Relaxed structures from a DFT study of gaseous SiMe2F(NHSiMe3); name: fluorodimethyl(trimethylsilylamino)silane

They can include metastable forms and fragments. An ion may have rearranged or come apart. Learned potentials proposed many of the starting structures.

The neutral form of SiMe2F(NHSiMe3) (5 C, 1 F, 16 H, 1 N and 2 Si atoms, singlet), relaxed in ωB97X-D3(BJ):
25
pbc="F F F"
Si 0.576 1.251 -1.162
C 1.604 1.277 -2.71
H 1.505 2.244 -3.227
H 2.671 1.131 -2.477
H 1.293 0.481 -3.405
C -1.234 1.518 -1.483
H -1.396 2.483 -1.988
H -1.814 1.532 -0.547
H -1.64 0.72 -2.123
F 1.055 2.522 -0.276
C 1.02 -2.109 1.885
Si -0.069 -0.847 1.038
C -0.512 0.529 2.224
C -1.64 -1.671 0.442
N 0.837 -0.204 -0.306
H 1.304 -2.92 1.195
H 0.494 -2.567 2.738
H 1.943 -1.646 2.269
H 0.396 1.019 2.609
H -1.085 0.138 3.08
H -1.124 1.305 1.74
H -1.412 -2.494 -0.255
H -2.21 -2.088 1.288
H -2.293 -0.957 -0.083
H 1.73 -0.649 -0.467

The cation of SiMe2F(NHSiMe3) (5 C, 1 F, 16 H, 1 N and 2 Si atoms, charge +1, doublet), relaxed in ωB97X-D3(BJ):
25
pbc="F F F"
Si 0.53 1.252 -1.162
C 1.805 0.652 -2.344
H 2.407 1.515 -2.674
H 2.484 -0.076 -1.875
H 1.349 0.197 -3.236
C -0.762 2.407 -1.774
H -0.274 3.347 -2.08
H -1.498 2.646 -0.992
H -1.288 1.999 -2.651
F 1.196 1.791 0.181
C 1.428 -1.293 1.442
Si -0.368 -0.952 1.12
C -1.087 0.413 2.15
C -1.425 -2.463 1.003
N -0.346 -0.232 -0.581
H 1.85 -2.008 0.721
H 1.503 -1.748 2.445
H 2.03 -0.373 1.442
H -0.455 1.312 2.146
H -1.149 0.044 3.188
H -2.106 0.678 1.831
H -1.013 -3.204 0.3
H -1.476 -2.946 1.993
H -2.458 -2.224 0.704
H -0.878 -0.734 -1.296

The neutral form of SiMeF(NHSiMe3) (4 C, 1 F, 13 H, 1 N and 2 Si atoms, doublet), relaxed in ωB97X-D3(BJ):
21
pbc="F F F"
Si -0.474 -2.064 -0.694
C -1.578 -3.157 0.355
H -2.292 -2.525 0.908
H -0.977 -3.727 1.081
H -2.138 -3.87 -0.268
F -1.444 -1.152 -1.622
C 1.007 1.192 -1.76
Si 0.52 0.804 0
C 1.828 1.416 1.189
C -1.13 1.59 0.379
N 0.411 -0.931 0.236
H 0.259 0.798 -2.465
H 1.982 0.744 -2.01
H 1.08 2.28 -1.917
H 1.943 2.509 1.105
H 1.56 1.189 2.233
H 2.808 0.96 0.977
H -1.093 2.681 0.224
H -1.911 1.179 -0.279
H -1.427 1.402 1.423
H 1.064 -1.318 0.905

The cation of SiMeF(NHSiMe3) (4 C, 1 F, 13 H, 1 N and 2 Si atoms, charge +1, singlet), relaxed in ωB97X-D3(BJ):
21
pbc="F F F"
Si -1.023 -1.717 -0.183
C -1.396 -3.45 0.205
H -2.437 -3.529 0.563
H -0.712 -3.843 0.971
H -1.312 -4.056 -0.712
F -1.935 -1.051 -1.261
C 0.966 1.015 -1.768
Si 0.503 1.003 0.026
C 1.898 1.429 1.165
C -1.059 1.94 0.368
N 0.131 -0.758 0.435
H 0.139 0.667 -2.408
H 1.852 0.391 -1.965
H 1.206 2.044 -2.082
H 2.201 2.475 0.997
H 1.608 1.338 2.224
H 2.784 0.799 0.985
H -0.902 3.009 0.151
H -1.891 1.601 -0.269
H -1.363 1.856 1.423
H 0.743 -1.162 1.138

The anion of SiMeF(NHSiMe3) (4 C, 1 F, 13 H, 1 N and 2 Si atoms, charge -1, singlet), relaxed in ωB97X-D3(BJ):
21
pbc="F F F"
Si -1.755 -0.185 -1.371
C -1.618 0.733 -3.071
H -0.727 0.398 -3.639
H -2.509 0.551 -3.697
H -1.536 1.823 -2.907
F -1.629 -1.761 -2.013
C 2.344 0.107 0.862
Si 0.462 -0.073 0.779
C 0.027 -1.728 1.566
C -0.294 1.263 1.866
N -0.045 0.071 -0.842
H 2.841 -0.682 0.273
H 2.664 1.083 0.462
H 2.704 0.029 1.903
H 0.496 -2.556 1.009
H 0.347 -1.785 2.621
H -1.064 -1.877 1.518
H -1.391 1.21 1.787
H -0.005 1.143 2.924
H 0.019 2.264 1.525
H 0.669 -0.028 -1.555
